Relaxed structures: Fm-3m NaF(100) on R-3m AgScO2(01-12)

2 cells of NaF(100) on 1 of AgScO2(01-12), with [011] along [2-1-10]; the film is strained by +0.5% and −0.5% in the plane and +0.2% along its normal. The learned potential PET-MAD placed the film on the substrate, for up to three pairs of terminations. DFT then relaxed up to 6 Å on each side of the interface, with the rest of the substrate held and the rest of the film rigid, and the same atoms of each slab alone.

The interface (7 Ag, 16 F, 16 Na, 14 O and 7 Sc atoms), relaxed in r2SCAN+rVV10:
60
Lattice="3.1994 0 0 0 6.4604 0 0 0 48" pbc="T T F"
O 3.198 3.623 6.563
Ag 3.199 1.649 7.142
Sc 1.601 4.682 7.152
O 0 6.079 7.588
O 1.6 4.469 9.166
Ag 1.601 2.486 9.748
Sc 0 5.757 9.672
O 1.601 0.5 10.283
O 0 5.272 11.742
Sc 1.6 0.061 12.333
Ag 0 3.292 12.333
O 0 1.311 12.924
O 1.6 6.064 14.397
Sc 0 0.854 14.988
Ag 1.6 4.084 14.988
O 1.6 2.103 15.579
O 0 0.396 17.052
Sc 1.6 1.646 17.643
Ag 0 4.876 17.643
O 0 2.896 18.234
O 1.6 1.193 19.697
Ag 1.601 5.65 20.191
Sc 0 2.429 20.3
O 1.6 3.678 20.811
O 0.001 2.099 22.419
Ag 0.001 0.067 22.613
Sc 1.6 3.449 22.878
O 0.001 4.606 23.253
F 1.6 3.064 25.12
Na 0.002 1.455 25.324
Na 0.002 4.849 25.439
F 1.601 6.403 25.56
F 0.001 1.553 27.691
Na 1.6 3.122 27.672
F 0 4.716 27.703
Na 1.599 6.379 27.74
Na 0.001 1.526 29.993
F 1.601 3.133 29.992
Na 0 4.74 29.994
F 1.601 6.365 30
F 0.001 1.517 32.286
Na 1.6 3.132 32.286
F 0.001 4.747 32.286
Na 1.6 6.363 32.286
Na 0.001 1.517 34.565
F 1.6 3.132 34.565
Na 0.001 4.747 34.565
F 1.6 6.363 34.565
F 0.001 1.517 36.843
Na 1.6 3.132 36.843
F 0.001 4.747 36.843
Na 1.6 6.363 36.843
Na 0.007 1.52 39.138
F 1.608 3.136 39.132
Na 0.007 4.75 39.138
F 1.608 6.366 39.132
F 0.003 1.515 41.448
Na 1.601 3.13 41.412
F 0.003 4.746 41.448
Na 1.601 6.36 41.412

The strained slab of Fm-3m NaF(100) alone (16 F and 16 Na atoms), relaxed in r2SCAN+rVV10:
32
Lattice="3.1994 0 0 0 6.4604 0 0 0 30.24" pbc="T T F"
Na 0.001 1.513 7.125
F 1.601 3.128 7.108
Na 0.001 4.743 7.125
F 1.601 6.358 7.108
F 0.001 1.514 9.407
Na 1.6 3.128 9.404
F 0.001 4.744 9.407
Na 1.6 6.359 9.404
Na 0.001 1.514 11.693
F 1.601 3.129 11.693
Na 0.001 4.744 11.693
F 1.601 6.359 11.693
F 0.001 1.514 13.98
Na 1.6 3.129 13.98
F 0.001 4.745 13.98
Na 1.6 6.36 13.98
Na 0.001 1.514 16.259
F 1.6 3.129 16.259
Na 0.001 4.745 16.259
F 1.6 6.36 16.259
F 0.001 1.514 18.537
Na 1.6 3.129 18.537
F 0.001 4.745 18.537
Na 1.6 6.36 18.537
Na 0.007 1.517 20.831
F 1.608 3.133 20.826
Na 0.007 4.747 20.831
F 1.608 6.363 20.826
F 0.003 1.512 23.142
Na 1.601 3.127 23.106
F 0.003 4.743 23.142
Na 1.601 6.357 23.106
